Relaxed structures: P21/m MoTe2(001) on Im-3m W(110)

3 cells of MoTe2(001) on 9 of W(110), with [110] along [3-3-1]; the film is strained by +0.5% and −4.9% in the plane and +3.7% along its normal. The learned potential PET-MAD placed the film on the substrate, for up to three pairs of terminations. DFT then relaxed up to 6 Å on each side of the interface, with the rest of the substrate held and the rest of the film rigid, and the same atoms of each slab alone.

The interface (12 Mo, 24 Te and 54 W atoms), relaxed in r2SCAN+rVV10:
90
Lattice="-6.3832 2.5792 0 -5.4713 -7.7376 0 0 0 38.4" pbc="T T F"
W -7.294 -6.445 6.852
W -4.559 -6.445 6.852
W -8.206 -3.866 6.852
W -5.47 -3.866 6.852
W -2.735 -3.866 6.852
W -6.382 -1.287 6.852
W -3.647 -1.287 6.852
W -0.911 -1.287 6.852
W -4.559 1.292 6.852
W -5.47 -7.736 9.003
W -9.118 -5.157 9.003
W -6.382 -5.157 9.003
W -3.646 -5.157 9.003
W -7.294 -2.578 9.003
W -4.558 -2.578 9.003
W -1.823 -2.578 9.003
W -5.47 0.001 9.003
W -2.734 0.001 9.003
W -7.295 -6.448 11.231
W -4.559 -6.448 11.231
W -8.207 -3.869 11.231
W -5.471 -3.869 11.231
W -2.736 -3.869 11.231
W -6.383 -1.29 11.231
W -3.647 -1.29 11.231
W -0.912 -1.29 11.231
W -4.559 1.29 11.231
W -9.116 -5.157 13.473
W -6.382 -5.159 13.473
W -3.65 -5.16 13.471
W -7.295 -2.582 13.471
W -4.558 -2.58 13.467
W -1.825 -2.582 13.466
W -5.471 -0.001 13.465
W -2.737 0 13.472
W -6.382 2.579 13.476
W -7.296 -6.457 15.707
W -10.934 -3.867 15.715
W -8.209 -3.853 15.713
W -5.464 -3.873 15.71
W -2.743 -3.87 15.705
W -6.386 -1.302 15.686
W -3.649 -1.297 15.698
W -0.912 -1.28 15.691
W -4.557 1.29 15.702
W -6.357 -5.159 17.844
W -5.463 -0.026 17.828
W -9.122 -5.158 17.906
W -7.297 -2.565 17.916
W -4.544 -2.553 17.943
W -1.841 -2.585 17.861
W -2.738 -0.001 17.915
W -6.372 2.563 17.915
W -3.679 -5.174 17.967
Te -4.662 1.223 20.128
Te -7.373 -4.276 20.226
Te -7.62 -0.767 20.359
Te -1.371 0.03 20.368
Te -4.109 -5.487 20.825
Te -4.438 -2.18 20.826
Mo -6.51 -5.856 22.264
Mo -6.793 -2.515 22.25
Mo -8.885 -4.41 22.445
Mo -3.054 -0.382 22.438
Mo -7.006 0.976 22.359
Mo -2.782 -3.677 22.498
Te -11.246 -4.845 23.868
Te -5.172 -4.034 23.888
Te -5.434 -0.679 23.881
Te -8.177 -6.228 24.334
Te -8.343 -2.768 24.448
Te -2.243 -1.912 24.459
Te -4.631 -5.76 27.54
Te -4.935 -2.321 27.54
Te -5.239 1.118 27.54
Te -7.806 -4.47 28.088
Te -8.11 -1.031 28.088
Te -2.03 -0.171 28.088
Mo -11.506 -4.952 29.517
Mo -5.427 -4.093 29.517
Mo -5.731 -0.654 29.517
Mo -9.441 -2.9 29.713
Mo -3.361 -2.04 29.713
Mo -3.665 1.398 29.713
Te -6.76 -5.961 31.156
Te -7.064 -2.522 31.156
Te -7.368 0.916 31.156
Te -9.934 -4.667 31.688
Te -3.855 -3.807 31.688
Te -4.159 -0.368 31.688

The strained slab of P21/m MoTe2(001) alone (12 Mo and 24 Te atoms), relaxed in r2SCAN+rVV10:
36
Lattice="-6.3832 2.5792 0 -5.4713 -7.7376 0 0 0 25.6" pbc="T T F"
Te -7.184 -4.234 7.104
Te -7.488 -0.794 7.104
Te -1.409 0.065 7.103
Te -4.021 -5.542 7.67
Te -4.325 -2.103 7.67
Te -4.629 1.336 7.67
Mo -6.406 -5.906 9.072
Mo -6.71 -2.467 9.072
Mo -7.014 0.972 9.072
Mo -8.759 -4.508 9.283
Mo -2.68 -3.649 9.283
Mo -2.984 -0.21 9.283
Te -11.146 -4.874 10.672
Te -5.066 -4.015 10.672
Te -5.371 -0.576 10.672
Te -7.972 -6.18 11.253
Te -8.276 -2.741 11.253
Te -2.197 -1.882 11.253
Te -4.388 -5.703 14.319
Te -4.691 -2.264 14.319
Te -4.995 1.175 14.319
Te -7.562 -4.413 14.868
Te -7.866 -0.974 14.868
Te -1.787 -0.114 14.868
Mo -11.263 -4.895 16.297
Mo -5.184 -4.035 16.297
Mo -5.488 -0.596 16.297
Mo -8.893 -6.282 16.493
Mo -9.197 -2.843 16.493
Mo -3.118 -1.983 16.493
Te -6.516 -5.904 17.935
Te -6.82 -2.465 17.935
Te -7.124 0.974 17.935
Te -9.691 -4.61 18.468
Te -3.611 -3.75 18.468
Te -3.915 -0.311 18.468

The interface (12 Mo, 24 Te and 54 W atoms), relaxed in r2SCAN+rVV10:
90
Lattice="-6.3832 2.5792 0 -5.4713 -7.7376 0 0 0 38.4" pbc="T T F"
W -7.294 -6.445 6.846
W -4.559 -6.445 6.846
W -8.206 -3.866 6.846
W -5.47 -3.866 6.846
W -2.735 -3.866 6.846
W -6.382 -1.287 6.846
W -3.647 -1.287 6.846
W -0.911 -1.287 6.846
W -4.559 1.292 6.846
W -5.47 -7.736 8.997
W -9.118 -5.157 8.997
W -6.382 -5.157 8.997
W -3.646 -5.157 8.997
W -7.294 -2.578 8.997
W -4.558 -2.578 8.997
W -1.823 -2.578 8.997
W -5.47 0.001 8.997
W -2.734 0.001 8.997
W -7.295 -6.448 11.225
W -4.559 -6.448 11.225
W -8.207 -3.869 11.225
W -5.471 -3.869 11.225
W -2.736 -3.869 11.225
W -6.383 -1.29 11.225
W -3.647 -1.29 11.225
W -0.912 -1.29 11.225
W -4.559 1.29 11.225
W -5.47 -7.734 13.46
W -9.12 -5.156 13.461
W -6.383 -5.154 13.464
W -3.645 -5.156 13.465
W -7.296 -2.578 13.467
W -4.561 -2.58 13.467
W -1.825 -2.578 13.47
W -5.469 0.001 13.465
W -2.736 0.001 13.459
W -7.291 -6.434 15.68
W -10.935 -3.866 15.699
W -8.214 -3.863 15.703
W -5.469 -3.883 15.707
W -2.744 -3.869 15.709
W -6.381 -1.28 15.699
W -3.649 -1.288 15.695
W -7.294 1.281 15.685
W -4.557 1.299 15.691
W -7.319 -2.576 17.836
W -2.742 0.03 17.82
W -9.133 -5.18 17.937
W -6.378 -5.171 17.91
W -11.836 -5.149 17.858
W -4.553 -2.576 17.902
W -1.834 -2.559 17.908
W -5.465 0.003 17.906
W -9.998 -2.558 17.963
Te -3.536 -1.218 20.122
Te -6.308 -3.445 20.221
Te -6.058 -6.957 20.359
Te -6.823 -0.017 20.354
Te -9.236 -5.543 20.821
Te -9.566 -2.236 20.818
Mo -6.882 -5.193 22.244
Mo -7.165 -1.855 22.257
Mo -4.788 -3.305 22.435
Mo -1.195 -0.988 22.354
Mo -5.146 0.394 22.431
Mo -10.894 -4.04 22.492
Te -8.503 -3.684 23.882
Te -2.432 -2.881 23.871
Te -2.761 0.691 23.867
Te -5.497 -1.492 24.328
Te -5.333 -4.949 24.438
Te -5.957 1.926 24.45
Te -8.721 -5.396 27.533
Te -9.025 -1.957 27.533
Te -2.946 -1.097 27.533
Te -5.544 -6.686 28.08
Te -5.848 -3.247 28.08
Te -6.152 0.192 28.08
Mo -8.224 -3.629 29.512
Mo -2.145 -2.769 29.512
Mo -2.449 0.67 29.512
Mo -10.289 -5.687 29.705
Mo -4.21 -4.827 29.705
Mo -4.514 -1.388 29.705
Te -6.591 -5.207 31.15
Te -6.895 -1.768 31.15
Te -0.816 -0.909 31.15
Te -9.8 -3.919 31.68
Te -3.721 -3.059 31.68
Te -4.025 0.38 31.68

The strained slab of P21/m MoTe2(001) alone (12 Mo and 24 Te atoms), relaxed in r2SCAN+rVV10:
36
Lattice="-6.3832 2.5792 0 -5.4713 -7.7376 0 0 0 25.6" pbc="T T F"
Te -6.141 -6.843 7.101
Te -6.445 -3.405 7.101
Te -6.749 0.035 7.102
Te -9.304 -5.536 7.668
Te -9.608 -2.097 7.668
Te -3.529 -1.236 7.668
Mo -6.92 -5.171 9.071
Mo -7.224 -1.732 9.071
Mo -1.144 -0.872 9.07
Mo -10.95 -3.989 9.281
Mo -4.871 -3.128 9.281
Mo -5.175 0.31 9.281
Te -8.564 -3.622 10.671
Te -2.485 -2.762 10.671
Te -2.789 0.677 10.671
Te -5.354 -4.895 11.251
Te -5.658 -1.456 11.252
Te -5.962 1.982 11.252
Te -8.957 -5.364 14.32
Te -9.261 -1.925 14.32
Te -3.182 -1.065 14.32
Te -5.78 -6.654 14.867
Te -6.084 -3.215 14.867
Te -6.388 0.224 14.867
Mo -8.46 -3.597 16.299
Mo -2.381 -2.737 16.299
Mo -2.685 0.702 16.299
Mo -10.525 -5.655 16.492
Mo -4.446 -4.796 16.492
Mo -4.75 -1.357 16.492
Te -6.827 -5.176 17.937
Te -7.131 -1.737 17.937
Te -1.052 -0.877 17.937
Te -10.036 -3.888 18.466
Te -3.957 -3.028 18.466
Te -4.261 0.411 18.466
